Relaxed structures from a DFT study of an adatom of Bi on free-standing monolayer 1T-PtS2

They can include metastable forms and reference structures, such as a clean host or a free molecule. Learned potentials proposed many of the starting structures, and made any amorphous part.

A slab (BiPt25S50, charge +2, net moment 1 μB), relaxed in r2SCAN+rVV10:
76
Lattice="17.6178 0 0 -8.8089 15.2574 0 0 0 18" pbc="T T F"
S 8.805 0.997 6.709
S 12.348 1 6.732
S 7.038 4.064 6.678
S 10.592 4.066 6.677
S 5.265 7.127 6.709
S 8.817 7.141 6.677
S 12.359 7.136 6.716
S 7.04 10.194 6.731
S 1.79 1.034 6.762
S 5.267 0.994 6.753
S 15.862 1.02 6.779
S 14.156 4.045 6.775
S -0.003 4.051 6.821
S 3.494 4.065 6.753
S -1.741 7.118 6.774
S 1.743 7.114 6.775
S -3.515 10.191 6.774
S -0.005 10.169 6.777
S 3.51 10.173 6.751
S 10.58 10.237 6.775
S -5.303 13.23 6.821
S -1.776 13.21 6.774
S 1.756 13.211 6.751
S 5.29 13.226 6.758
S 8.814 13.227 6.778
Pt 8.816 3.056 7.922
Pt 7.054 6.107 7.922
Pt 10.574 6.106 7.925
Pt 3.554 0.03 8.046
Pt 7.055 0.004 7.988
Pt 10.569 0 7.973
Pt 14.082 0.001 8.009
Pt 1.803 3.063 8.046
Pt 5.307 3.064 7.961
Pt 12.33 3.054 7.957
Pt -3.524 6.101 7.987
Pt 0 6.103 8.043
Pt 3.531 6.109 7.988
Pt -5.287 9.156 7.987
Pt -1.762 9.155 8.019
Pt 1.76 9.154 8.012
Pt 5.284 9.154 7.973
Pt 8.809 9.152 7.957
Pt -3.524 12.207 8.043
Pt -0.001 12.205 8.012
Pt 3.519 12.204 7.998
Pt 7.042 12.195 8.009
Pt 8.804 15.254 7.988
Pt 15.825 3.052 8.076
Pt 10.555 12.179 8.076
S 7.071 2.062 9.196
S 10.565 2.056 9.185
S 5.321 5.093 9.196
S 8.816 5.09 9.158
S 12.308 5.087 9.203
S -3.547 8.124 9.232
S 3.542 8.133 9.233
S 7.063 8.123 9.185
S 10.559 8.116 9.202
S 5.284 11.177 9.238
S 3.513 14.245 9.238
S 0.005 14.259 9.232
S 0.064 2.004 9.313
S 14.047 2.03 9.271
S 3.575 2.064 9.272
S -1.784 5.097 9.291
S 1.788 5.099 9.283
S 0 8.141 9.27
S -5.287 11.165 9.29
S -1.759 11.187 9.269
S 1.766 11.192 9.25
S 8.781 11.151 9.271
S 7.048 14.241 9.262
S -7.04 14.311 9.315
S -3.499 14.257 9.283
Bi 0.804 0.464 11.323

A slab (BiPt25S50, charge +2, net moment 1 μB), relaxed in r2SCAN+rVV10:
76
Lattice="17.6178 0 0 -8.8089 15.2574 0 0 0 18" pbc="T T F"
S 15.724 1.095 6.95
S 10.549 4.082 6.922
S 8.787 1.005 6.965
S 12.332 0.999 6.976
S 3.487 4.034 7.05
S 7.005 4.058 6.969
S 14.111 4.08 6.976
S -1.747 7.122 7.008
S 1.756 7.113 7.018
S 5.269 7.131 6.986
S 12.333 7.147 6.965
S 8.798 7.163 6.969
S 0.005 10.17 7.031
S 3.528 10.182 7.018
S 7.059 10.222 7.05
S 1.768 13.211 7.008
S 5.204 0.972 7.09
S 0.01 4.037 7.052
S -3.514 10.196 7.057
S 10.57 10.266 7.09
S -1.777 13.204 7.057
S 5.319 13.232 7.052
S 1.782 0.942 7.185
S -5.285 13.224 7.2
S 8.886 13.245 7.185
Pt 10.559 0.008 8.22
Pt 8.794 3.058 8.191
Pt 12.3 3.072 8.18
Pt 7.042 6.107 8.209
Pt 10.558 6.114 8.191
Pt 14.082 6.11 8.22
Pt 7.054 -0.001 8.269
Pt 14.045 0.046 8.267
Pt 17.538 0.047 8.271
Pt 1.792 3.042 8.337
Pt 5.284 3.05 8.275
Pt 15.793 3.073 8.267
Pt 0.002 6.098 8.27
Pt 3.527 6.102 8.252
Pt -1.75 9.147 8.274
Pt -5.28 9.151 8.269
Pt 1.77 9.151 8.263
Pt 5.289 9.154 8.252
Pt 8.81 9.158 8.275
Pt 0.014 12.201 8.274
Pt 3.53 12.209 8.27
Pt 7.071 12.186 8.337
Pt -3.492 12.189 8.362
Pt -7.011 12.186 8.467
Pt -5.249 15.238 8.467
S 10.556 2.064 9.436
S 8.807 5.088 9.436
S 12.301 5.085 9.436
S 7.07 2.053 9.487
S 14.016 2.08 9.497
S -1.789 5.103 9.511
S 1.774 5.103 9.529
S 5.308 5.094 9.484
S -3.53 8.111 9.491
S 0.011 8.125 9.508
S 3.541 8.128 9.491
S 7.052 8.115 9.484
S 10.567 8.11 9.487
S -1.714 11.163 9.549
S 1.779 11.187 9.508
S 5.277 11.171 9.529
S 0.02 14.26 9.491
S 3.495 14.257 9.511
S -0.021 2.114 9.598
S 3.557 2.074 9.621
S -5.229 11.105 9.619
S 8.792 11.142 9.621
S -3.421 14.235 9.619
S 6.968 14.221 9.598
S -6.543 13.95 10.083
Bi -8.602 15.139 11.078

A slab (BiPt25S50, net moment 1 μB), relaxed in r2SCAN+rVV10:
76
Lattice="17.6178 0 0 -8.8089 15.2574 0 0 0 18" pbc="T T F"
S 8.789 1.043 6.936
S 12.293 1.033 6.896
S 15.766 1.071 6.904
S 10.518 4.101 6.928
S 14.062 4.098 6.896
S 12.301 7.127 6.936
S 6.99 4.073 7.034
S -1.739 7.11 6.961
S 1.788 7.099 7.026
S 8.778 7.17 7.034
S -3.509 10.178 7.016
S 0.03 10.156 6.987
S 3.556 10.162 7.026
S -1.758 13.21 7.016
S 1.784 13.211 6.962
S 5.208 1.008 7.113
S 0.049 4.032 7.057
S 3.494 4.015 7.13
S 5.283 7.123 7.055
S 7.08 10.226 7.13
S 10.541 10.246 7.113
S 5.343 13.202 7.057
S -5.258 13.209 7.219
S 1.745 0.892 7.387
S 8.91 13.303 7.387
Pt 12.298 3.073 8.142
Pt 10.561 0.011 8.174
Pt 14.039 0.029 8.206
Pt 8.795 3.062 8.214
Pt 15.805 3.088 8.206
Pt 10.556 6.112 8.214
Pt 14.081 6.108 8.174
Pt -5.267 9.133 8.246
Pt -1.735 9.135 8.228
Pt 0.032 12.195 8.228
Pt -1.732 15.255 8.246
Pt 5.28 3.042 8.349
Pt 0.006 6.095 8.252
Pt 3.526 6.095 8.307
Pt 7.041 6.108 8.288
Pt 1.78 9.146 8.254
Pt 5.295 9.159 8.307
Pt 8.816 9.166 8.348
Pt -3.454 12.168 8.337
Pt 3.535 12.207 8.252
Pt 1.756 3.034 8.419
Pt 7.061 12.222 8.419
Pt 17.465 0.09 8.523
Pt -6.955 12.159 8.525
Pt -5.197 15.204 8.526
S 10.57 2.044 9.414
S 14.026 2.076 9.406
S 12.325 5.085 9.414
S 7.091 2.02 9.514
S -1.803 5.115 9.458
S 8.822 5.08 9.489
S -3.503 8.105 9.454
S 0.008 8.129 9.483
S 3.525 8.138 9.525
S 10.606 8.109 9.513
S -1.676 11.141 9.509
S 1.775 11.188 9.483
S 0.04 14.241 9.454
S 3.479 14.264 9.458
S -0.139 2.193 9.622
S 1.747 5.124 9.559
S 5.298 5.093 9.562
S 7.049 8.125 9.562
S -5.147 11.049 9.613
S 5.247 11.185 9.559
S -3.332 14.193 9.613
S 6.842 14.283 9.622
S 3.553 2.044 9.695
S 8.817 11.161 9.694
S -6.264 13.79 10.125
Bi -8.26 14.94 11.104

A slab (BiPt25S50, net moment 3 μB), relaxed in r2SCAN+rVV10:
76
Lattice="17.6178 0 0 -8.8089 15.2574 0 0 0 18" pbc="T T F"
S 1.757 1.008 6.629
S 5.306 1.03 6.582
S 8.808 1.017 6.588
S 12.31 1.032 6.581
S 15.861 1.007 6.631
S 0 4.066 6.616
S 3.518 4.068 6.606
S 7.046 4.071 6.588
S 10.571 4.071 6.588
S 14.1 4.068 6.606
S -1.76 7.122 6.609
S 1.761 7.122 6.61
S 5.284 7.127 6.606
S 8.809 7.097 6.582
S 12.334 7.127 6.606
S -3.526 10.174 6.615
S 0 10.171 6.609
S 3.527 10.175 6.615
S 7.054 10.182 6.629
S 10.565 10.181 6.628
S -5.296 13.225 6.629
S -1.765 13.22 6.606
S 1.767 13.22 6.606
S 5.297 13.226 6.631
S 8.809 13.224 6.634
Pt 7.049 0.003 7.841
Pt 10.568 0.003 7.841
Pt 5.288 3.054 7.841
Pt 8.809 3.053 7.832
Pt 12.329 3.054 7.841
Pt 7.048 6.101 7.841
Pt 10.57 6.101 7.841
Pt 0.001 0.003 7.88
Pt 3.538 0.009 7.856
Pt 14.079 0.01 7.857
Pt -1.763 3.052 7.862
Pt 1.764 3.052 7.862
Pt -3.524 6.104 7.851
Pt 0 6.104 7.856
Pt 3.524 6.104 7.851
Pt 8.809 9.139 7.856
Pt -5.286 9.154 7.861
Pt -1.762 9.156 7.856
Pt 1.762 9.156 7.856
Pt 5.287 9.154 7.861
Pt -7.044 12.205 7.879
Pt -3.523 12.208 7.861
Pt 0 12.207 7.851
Pt 3.524 12.209 7.862
Pt 7.046 12.205 7.88
S 0.001 2.041 9.116
S 3.536 2.041 9.099
S 7.052 2.038 9.082
S 10.566 2.038 9.082
S 14.081 2.042 9.099
S -1.764 5.089 9.1
S 1.765 5.089 9.1
S 5.288 5.085 9.091
S 8.809 5.082 9.082
S 12.33 5.086 9.091
S -3.523 8.135 9.1
S 0 8.138 9.1
S 3.524 8.135 9.1
S 7.049 8.125 9.098
S 10.57 8.125 9.098
S -5.28 11.187 9.114
S -1.759 11.191 9.1
S 1.759 11.191 9.1
S 5.281 11.187 9.115
S 8.81 11.207 9.148
S -7.061 14.232 9.148
S -3.512 14.249 9.098
S 0 14.244 9.091
S 3.512 14.249 9.099
S 7.067 14.23 9.153
Bi 8.796 13.232 11.419

A slab (BiPt25S50, net moment 1 μB), relaxed in r2SCAN+rVV10:
76
Lattice="17.6178 0 0 -8.8089 15.2574 0 0 0 18" pbc="T T F"
S 1.765 1.015 6.621
S 5.303 1.03 6.587
S 8.809 1.017 6.603
S 12.287 1.044 6.593
S 15.852 1.014 6.638
S -0.006 4.069 6.624
S 3.517 4.072 6.607
S 7.046 4.07 6.593
S 10.571 4.069 6.602
S 14.095 4.07 6.624
S -1.764 7.124 6.625
S 1.756 7.125 6.618
S 5.28 7.126 6.607
S 8.807 7.098 6.585
S 12.333 7.129 6.621
S -3.527 10.175 6.632
S -0.004 10.173 6.625
S 3.521 10.179 6.625
S 7.051 10.172 6.621
S 10.57 10.187 6.641
S -5.299 13.217 6.642
S -1.769 13.22 6.622
S 1.762 13.223 6.625
S 5.287 13.229 6.639
S 8.821 13.217 6.632
Pt 5.287 3.056 7.845
Pt 8.805 3.054 7.844
Pt 7.045 6.101 7.844
Pt 0.015 0.011 7.871
Pt 3.537 0.008 7.856
Pt 7.043 0.003 7.854
Pt 10.563 0.006 7.861
Pt 14.071 0.015 7.885
Pt 1.764 3.054 7.861
Pt 12.324 3.056 7.86
Pt 15.851 3.055 7.876
Pt -3.527 6.106 7.867
Pt -0.002 6.105 7.867
Pt 3.521 6.105 7.855
Pt 10.567 6.106 7.853
Pt 8.809 9.14 7.855
Pt -5.288 9.157 7.877
Pt -1.764 9.157 7.873
Pt 1.76 9.157 7.868
Pt 5.285 9.153 7.861
Pt -7.05 12.209 7.904
Pt -3.526 12.208 7.878
Pt -0.003 12.209 7.868
Pt 3.519 12.21 7.877
Pt 7.046 12.189 7.873
S 0.004 2.042 9.118
S 3.535 2.041 9.098
S 7.045 2.04 9.09
S 10.559 2.042 9.101
S 14.078 2.045 9.117
S -1.765 5.091 9.115
S 1.764 5.087 9.105
S 5.285 5.087 9.095
S 8.804 5.086 9.089
S 12.326 5.088 9.108
S -3.526 8.136 9.117
S 0 8.138 9.114
S 3.525 8.136 9.106
S 7.048 8.125 9.097
S 10.563 8.131 9.108
S -5.283 11.188 9.135
S -1.762 11.192 9.118
S 1.756 11.19 9.116
S 5.282 11.183 9.119
S 8.797 11.18 9.143
S -0.005 14.246 9.109
S 7.117 14.202 9.122
S -7.047 14.256 9.143
S -3.522 14.251 9.109
S 3.507 14.251 9.118
Bi 8.02 13.698 11.415

A slab (BiPt25S50, net moment 1 μB), relaxed in r2SCAN+rVV10:
76
Lattice="17.6178 0 0 -8.8089 15.2574 0 0 0 18" pbc="T T F"
S 3.544 4.048 6.985
S 7.047 4.026 6.984
S 10.551 4.048 6.984
S -0.011 4.064 7.041
S 14.105 4.064 7.041
S 1.765 7.149 7.008
S 5.295 7.112 6.966
S 8.8 7.112 6.966
S 12.33 7.149 7.008
S -1.762 7.153 7.025
S 1.793 0.989 7.114
S 5.277 0.962 7.099
S 8.818 0.962 7.098
S 12.301 0.989 7.112
S -3.531 10.205 7.095
S 0.008 10.205 7.094
S -1.762 13.221 7.134
S 3.534 10.238 7.159
S 10.561 10.238 7.16
S 7.047 10.258 7.168
S -5.358 13.215 7.218
S 1.834 13.215 7.217
S 15.856 0.985 7.302
S 5.432 13.223 7.563
S 8.663 13.223 7.563
Pt 3.532 6.096 8.223
Pt 7.047 6.077 8.215
Pt 10.563 6.096 8.223
Pt 5.291 3.04 8.266
Pt 8.803 3.04 8.266
Pt 1.788 3.074 8.275
Pt 12.307 3.074 8.274
Pt -3.529 6.125 8.259
Pt 0.006 6.125 8.259
Pt 5.273 9.107 8.317
Pt 8.822 9.107 8.318
Pt -5.284 9.156 8.323
Pt -1.762 9.167 8.31
Pt 1.761 9.156 8.322
Pt 3.511 0.001 8.411
Pt 10.583 0.001 8.41
Pt -1.762 3.112 8.358
Pt -3.53 12.207 8.384
Pt 0.007 12.208 8.384
Pt -1.762 15.248 8.367
Pt 3.54 12.189 8.542
Pt 10.555 12.188 8.543
Pt -0.008 0.075 8.592
Pt 14.102 0.075 8.591
Pt 7.047 12.008 8.821
S 7.048 2.059 9.549
S 1.78 5.115 9.49
S 5.289 5.085 9.471
S 8.805 5.084 9.471
S 12.315 5.115 9.49
S -1.762 5.168 9.529
S -3.521 8.125 9.533
S -0.002 8.126 9.533
S 3.515 8.073 9.522
S 7.047 8.056 9.509
S 10.58 8.073 9.522
S 3.536 2.088 9.56
S 10.559 2.088 9.56
S 0.059 2.218 9.64
S 14.036 2.218 9.639
S -5.24 11.139 9.649
S 1.717 11.139 9.648
S -1.761 11.176 9.594
S -3.516 14.243 9.642
S -0.007 14.243 9.642
S 5.171 10.942 9.788
S 8.923 10.941 9.789
S -7.013 14.276 9.772
S 3.49 14.277 9.771
Bi 15.855 0.025 10.753
S 7.047 12.891 11.034

A slab (BiPt25S50, net moment 1 μB), relaxed in r2SCAN+rVV10:
76
Lattice="17.6178 0 0 -8.8089 15.2574 0 0 0 18" pbc="T T F"
S 1.754 1.02 6.618
S 5.293 1.036 6.584
S 8.798 1.024 6.598
S 15.843 1.02 6.635
S 12.275 1.051 6.586
S -0.016 4.075 6.621
S 3.507 4.077 6.605
S 7.035 4.076 6.589
S 10.56 4.076 6.598
S 14.086 4.076 6.621
S -1.774 7.13 6.622
S 1.746 7.13 6.615
S 5.27 7.131 6.604
S 8.797 7.106 6.584
S 12.323 7.135 6.619
S -3.537 10.18 6.63
S -0.013 10.178 6.622
S 3.511 10.184 6.621
S 7.041 10.178 6.618
S 10.56 10.193 6.638
S -5.308 13.223 6.638
S -1.779 13.225 6.619
S 1.752 13.228 6.621
S 5.277 13.235 6.635
S 8.811 13.222 6.628
Pt 5.276 3.061 7.841
Pt 8.795 3.06 7.84
Pt 7.035 6.107 7.841
Pt 0.006 0.016 7.869
Pt 3.527 0.014 7.852
Pt 7.033 0.009 7.851
Pt 10.552 0.012 7.855
Pt 14.06 0.021 7.879
Pt 1.754 3.06 7.858
Pt 12.314 3.063 7.855
Pt 15.841 3.06 7.872
Pt -0.012 6.11 7.864
Pt 3.511 6.111 7.852
Pt 10.557 6.112 7.85
Pt 14.081 6.111 7.864
Pt 8.799 9.146 7.852
Pt -1.774 9.162 7.87
Pt 1.75 9.163 7.864
Pt 5.275 9.158 7.858
Pt 12.321 9.163 7.874
Pt -3.536 12.213 7.875
Pt -0.013 12.214 7.864
Pt 3.509 12.216 7.872
Pt 7.037 12.194 7.869
Pt 10.558 12.214 7.9
S -0.006 2.047 9.115
S 3.525 2.047 9.095
S 7.035 2.046 9.086
S 10.549 2.048 9.096
S 14.067 2.05 9.112
S -1.775 5.096 9.112
S 1.754 5.093 9.102
S 5.275 5.093 9.092
S 8.794 5.092 9.086
S 12.316 5.094 9.104
S -3.535 8.142 9.114
S -0.009 8.143 9.111
S 3.515 8.142 9.102
S 7.038 8.131 9.095
S 10.554 8.138 9.106
S -5.292 11.194 9.132
S -1.771 11.198 9.114
S 1.747 11.196 9.112
S 5.272 11.189 9.115
S 8.787 11.187 9.139
S 7.106 14.207 9.118
S -7.056 14.261 9.139
S -3.532 14.256 9.106
S -0.014 14.252 9.104
S 3.497 14.257 9.112
Bi 7.984 13.697 11.416

A slab (BiPt25S50, charge +1, net moment 2 μB), relaxed in r2SCAN+rVV10:
76
Lattice="17.6178 0 0 -8.8089 15.2574 0 0 0 18" pbc="T T F"
S 1.753 1.011 6.508
S 5.281 1.011 6.491
S 8.815 1.01 6.49
S 12.344 1.01 6.508
S 15.857 1.025 6.505
S -0.005 4.069 6.509
S 3.517 4.067 6.49
S 7.048 4.068 6.479
S 10.579 4.067 6.489
S 14.102 4.07 6.508
S -1.761 7.122 6.514
S 1.756 7.124 6.503
S 5.283 7.128 6.49
S 8.812 7.127 6.489
S 12.339 7.124 6.503
S -3.521 10.171 6.514
S -0.001 10.171 6.514
S 3.52 10.177 6.51
S 7.048 10.186 6.511
S 10.576 10.178 6.51
S -5.287 13.217 6.511
S -1.761 13.216 6.504
S 1.766 13.217 6.51
S 5.28 13.218 6.509
S 8.816 13.218 6.509
Pt 3.53 0.002 7.746
Pt 7.048 0 7.738
Pt 10.566 0.002 7.746
Pt 1.768 3.055 7.746
Pt 5.288 3.052 7.728
Pt 8.808 3.052 7.728
Pt 12.328 3.056 7.744
Pt 3.525 6.102 7.737
Pt 7.048 6.101 7.728
Pt 10.571 6.103 7.737
Pt 5.286 9.148 7.746
Pt 8.811 9.148 7.745
Pt 0.023 0.013 7.758
Pt 14.073 0.013 7.758
Pt -1.761 3.057 7.761
Pt -3.523 6.104 7.755
Pt 0.001 6.104 7.755
Pt -5.283 9.153 7.756
Pt -1.761 9.154 7.76
Pt 1.762 9.153 7.756
Pt -7.042 12.203 7.764
Pt -3.521 12.205 7.756
Pt -0.001 12.205 7.756
Pt 3.52 12.203 7.764
Pt 7.048 12.18 7.764
S 0.009 2.04 9.007
S 3.534 2.04 8.988
S 7.048 2.04 8.975
S 10.562 2.04 8.987
S 14.087 2.041 9.006
S -1.761 5.087 9.004
S 1.771 5.083 8.989
S 5.291 5.083 8.975
S 8.805 5.083 8.974
S 12.325 5.083 8.988
S -3.526 8.135 9.002
S 0.004 8.135 9.003
S 3.531 8.131 8.989
S 7.048 8.125 8.987
S 10.565 8.131 8.989
S -5.282 11.187 9.006
S -1.761 11.192 9.003
S 1.761 11.187 9.006
S 5.284 11.178 9.011
S 8.812 11.177 9.011
S -7.037 14.244 9.009
S -3.521 14.249 8.99
S -0.001 14.249 8.99
S 3.516 14.244 9.009
S 7.048 14.244 8.953
Bi 7.045 14.277 11.521

A slab (BiPt25S50, charge +1), relaxed in r2SCAN+rVV10:
76
Lattice="17.6178 0 0 -8.8089 15.2574 0 0 0 18" pbc="T T F"
S 8.813 1.008 6.749
S 7.027 4.074 6.735
S 10.556 4.079 6.715
S 8.796 7.137 6.735
S 12.344 7.124 6.749
S 1.752 1.012 6.806
S 5.285 1.014 6.761
S 12.339 1.013 6.774
S 15.839 1.029 6.799
S 0.005 4.054 6.835
S 3.496 4.058 6.798
S 14.103 4.067 6.774
S -1.744 7.113 6.796
S 1.753 7.116 6.803
S 5.269 7.131 6.768
S -3.51 10.169 6.773
S 0.009 10.168 6.796
S 3.524 10.184 6.803
S 7.043 10.202 6.797
S 10.575 10.175 6.76
S -5.283 13.224 6.772
S -1.751 13.216 6.773
S 1.777 13.214 6.796
S 5.302 13.229 6.834
S 8.81 13.237 6.805
Pt 7.052 0 8.005
Pt 10.567 0.005 8.016
Pt 5.291 3.053 8.007
Pt 8.802 3.057 7.975
Pt 12.306 3.069 7.982
Pt 3.525 6.101 8.031
Pt 7.045 6.106 7.99
Pt 10.564 6.109 7.975
Pt 14.089 6.106 8.017
Pt -5.281 9.153 8.005
Pt -1.757 9.153 8.033
Pt 1.765 9.154 8.045
Pt 5.289 9.156 8.03
Pt 8.812 9.151 8.006
Pt -7.037 12.198 8.023
Pt -3.516 12.203 8.016
Pt 0.005 12.205 8.032
Pt -8.801 15.255 8.032
Pt -5.272 15.255 8.024
Pt 14.069 0.023 8.062
Pt 1.788 3.045 8.084
Pt 15.825 3.065 8.062
Pt 0.002 6.101 8.062
Pt 3.528 12.207 8.061
Pt 7.067 12.188 8.083
S 7.053 2.044 9.236
S 10.554 2.056 9.233
S 8.807 5.089 9.218
S 12.306 5.092 9.233
S 10.567 8.13 9.236
S -0.06 2.024 9.334
S 3.559 2.024 9.29
S 14.047 2.063 9.289
S -1.782 5.098 9.299
S 1.779 5.088 9.308
S 5.302 5.085 9.257
S -3.533 8.135 9.262
S 0.001 8.14 9.291
S 3.539 8.13 9.275
S 7.058 8.126 9.256
S -5.278 11.181 9.258
S -1.763 11.191 9.27
S 1.761 11.189 9.291
S 5.294 11.175 9.307
S 8.837 11.166 9.289
S -7.029 14.231 9.281
S -3.512 14.24 9.258
S -0.001 14.252 9.261
S 3.504 14.254 9.298
S 7.028 14.299 9.333
Bi 16.725 0.513 11.285

A slab (BiPt25S50, charge +2, net moment 1 μB), relaxed in HSE06:
76
Lattice="17.6268 0 0 -8.8134 15.2653 0 0 0 18" pbc="T T F"
S 8.809 0.998 6.731
S 7.045 4.067 6.701
S 10.596 4.068 6.703
S 5.269 7.13 6.731
S 8.821 7.142 6.702
S 12.363 7.138 6.74
S 7.043 10.195 6.75
S 1.793 1.035 6.776
S 5.269 0.994 6.771
S 12.351 1.002 6.751
S 15.869 1.021 6.79
S 14.162 4.046 6.796
S -0.002 4.051 6.841
S 3.495 4.067 6.771
S -1.744 7.12 6.794
S 1.743 7.117 6.793
S -3.519 10.194 6.794
S -0.007 10.173 6.795
S 3.511 10.176 6.768
S 10.585 10.241 6.795
S -5.306 13.238 6.839
S -1.778 13.217 6.792
S 1.756 13.218 6.768
S 5.29 13.231 6.772
S 8.818 13.232 6.789
Pt 8.82 3.057 7.927
Pt 7.057 6.11 7.926
Pt 10.579 6.107 7.933
Pt 3.556 0.031 8.044
Pt 7.059 0.003 7.986
Pt 14.088 -0.001 8.002
Pt 1.805 3.064 8.044
Pt 5.311 3.066 7.958
Pt 12.333 3.054 7.96
Pt 0 6.105 8.041
Pt 3.532 6.112 7.987
Pt 14.1 6.105 7.99
Pt -1.764 9.158 8.018
Pt 1.76 9.158 8.008
Pt 5.285 9.157 7.972
Pt 8.811 9.154 7.959
Pt 12.337 9.158 7.989
Pt -3.526 12.212 8.04
Pt -0.002 12.21 8.008
Pt 3.52 12.209 7.993
Pt 7.044 12.201 8.001
Pt 1.76 15.264 7.972
Pt 8.808 15.262 7.981
Pt 15.832 3.052 8.073
Pt 10.56 12.185 8.071
S 8.819 5.092 9.144
S 14.055 2.029 9.244
S 3.579 2.066 9.247
S 7.073 2.061 9.176
S 10.57 2.054 9.167
S 5.322 5.094 9.176
S 12.314 5.088 9.186
S -3.549 8.128 9.212
S -0.001 8.144 9.246
S 3.542 8.137 9.21
S 7.064 8.127 9.166
S 10.563 8.121 9.185
S -1.761 11.192 9.245
S 1.767 11.197 9.226
S 5.286 11.184 9.212
S 8.785 11.157 9.243
S 7.053 14.248 9.23
S 0.004 14.264 9.21
S 3.515 14.251 9.213
S 0.066 1.997 9.291
S -1.786 5.096 9.266
S 1.789 5.101 9.259
S -5.293 11.171 9.265
S -7.051 14.323 9.292
S -3.501 14.264 9.258
Bi 0.799 0.461 11.299

A slab (BiPt25S50, charge +1, net moment 2 μB), relaxed in HSE06:
76
Lattice="17.6268 0 0 -8.8134 15.2653 0 0 0 18" pbc="T T F"
S 1.743 1.007 6.513
S 5.282 1.011 6.483
S 8.821 1.011 6.483
S 12.358 1.008 6.514
S 15.865 1.022 6.523
S -0.008 4.071 6.509
S 3.516 4.069 6.483
S 7.051 4.072 6.469
S 10.587 4.069 6.484
S 14.11 4.07 6.51
S -1.762 7.126 6.512
S 1.756 7.129 6.499
S 5.285 7.134 6.483
S 8.817 7.134 6.484
S 12.347 7.129 6.5
S -3.524 10.177 6.512
S -0.001 10.177 6.512
S 3.522 10.186 6.51
S 7.051 10.199 6.514
S 10.58 10.185 6.51
S -5.293 13.223 6.51
S -1.762 13.222 6.499
S 1.768 13.224 6.51
S 5.285 13.229 6.523
S 8.817 13.229 6.523
Pt 3.532 0.003 7.723
Pt 7.051 0.001 7.71
Pt 10.57 0.003 7.724
Pt -1.762 3.06 7.747
Pt 1.768 3.058 7.723
Pt 5.29 3.055 7.699
Pt 8.812 3.055 7.699
Pt 12.334 3.058 7.724
Pt -3.525 6.109 7.732
Pt 0.001 6.109 7.732
Pt 3.526 6.106 7.71
Pt 7.051 6.105 7.699
Pt 10.576 6.107 7.71
Pt -5.286 9.159 7.732
Pt -1.762 9.16 7.737
Pt 1.762 9.159 7.732
Pt 5.287 9.153 7.724
Pt 8.815 9.154 7.724
Pt -7.045 12.21 7.747
Pt -3.523 12.212 7.732
Pt -0.001 12.212 7.732
Pt 3.52 12.21 7.747
Pt 0.022 0.013 7.756
Pt 14.08 0.013 7.755
Pt 7.051 12.188 7.756
S 3.538 2.043 8.94
S 7.051 2.043 8.924
S 10.564 2.043 8.941
S 1.774 5.087 8.942
S 5.294 5.086 8.924
S 8.808 5.086 8.924
S 12.329 5.088 8.943
S 3.533 8.133 8.943
S 7.051 8.128 8.941
S 10.57 8.134 8.943
S 7.051 14.248 8.947
S -3.521 14.259 8.942
S -0.004 14.259 8.943
S 0.012 2.048 8.972
S 14.091 2.048 8.973
S -1.762 5.094 8.963
S -3.528 8.14 8.958
S 0.004 8.14 8.958
S -5.283 11.193 8.963
S -1.762 11.199 8.958
S 1.758 11.193 8.963
S 5.284 11.18 8.973
S 8.819 11.18 8.973
S -7.034 14.252 8.972
S 3.51 14.252 8.973
Bi 7.048 14.245 11.531

A slab (BiPt25S50, charge +1), relaxed in HSE06:
76
Lattice="17.6268 0 0 -8.8134 15.2653 0 0 0 18" pbc="T T F"
S 7.03 4.076 6.749
S 10.559 4.081 6.729
S 8.799 7.14 6.749
S 1.753 1.014 6.81
S 5.288 1.015 6.77
S 8.816 1.008 6.761
S 12.343 1.013 6.784
S 15.843 1.03 6.803
S 0.004 4.057 6.845
S 3.49 4.057 6.815
S 14.108 4.07 6.784
S -1.747 7.117 6.807
S 1.753 7.12 6.816
S 5.27 7.135 6.783
S 12.348 7.127 6.761
S -3.513 10.172 6.783
S 0.009 10.172 6.809
S 3.524 10.187 6.816
S 7.045 10.215 6.815
S 10.579 10.178 6.77
S -5.285 13.228 6.778
S -1.752 13.222 6.783
S 1.777 13.22 6.808
S 5.302 13.234 6.845
S 8.812 13.241 6.811
Pt 7.054 -0.001 7.995
Pt 10.57 0.004 8.006
Pt 14.074 0.023 8.048
Pt 5.292 3.053 7.997
Pt 8.805 3.058 7.967
Pt 12.311 3.069 7.973
Pt 15.831 3.065 8.048
Pt 3.525 6.104 8.024
Pt 7.047 6.109 7.983
Pt 10.568 6.111 7.967
Pt 14.095 6.11 8.006
Pt -5.285 9.157 7.995
Pt -1.76 9.157 8.023
Pt 1.764 9.158 8.038
Pt 5.29 9.161 8.024
Pt 8.815 9.156 7.998
Pt -7.041 12.204 8.007
Pt -3.519 12.209 8.003
Pt 0.003 12.211 8.023
Pt -8.808 15.262 8.016
Pt -5.276 15.261 8.007
Pt 1.784 3.045 8.075
Pt 0 6.104 8.052
Pt 3.528 12.213 8.052
Pt 7.069 12.198 8.075
S 7.055 2.043 9.205
S 10.558 2.056 9.203
S 5.303 5.086 9.228
S 8.81 5.091 9.19
S 12.312 5.094 9.203
S -3.536 8.139 9.23
S 3.54 8.133 9.246
S 7.061 8.13 9.228
S 10.571 8.134 9.205
S -5.283 11.188 9.224
S -1.766 11.197 9.239
S -7.035 14.238 9.24
S -3.517 14.247 9.224
S -0.003 14.258 9.231
S -0.065 2.017 9.298
S 3.558 2.021 9.256
S 14.054 2.063 9.253
S -1.786 5.099 9.265
S 1.777 5.088 9.278
S -0.001 8.144 9.261
S 1.76 11.195 9.262
S 5.296 11.183 9.278
S 8.842 11.173 9.256
S 3.505 14.263 9.265
S 7.034 14.313 9.297
Bi 16.727 0.519 11.271
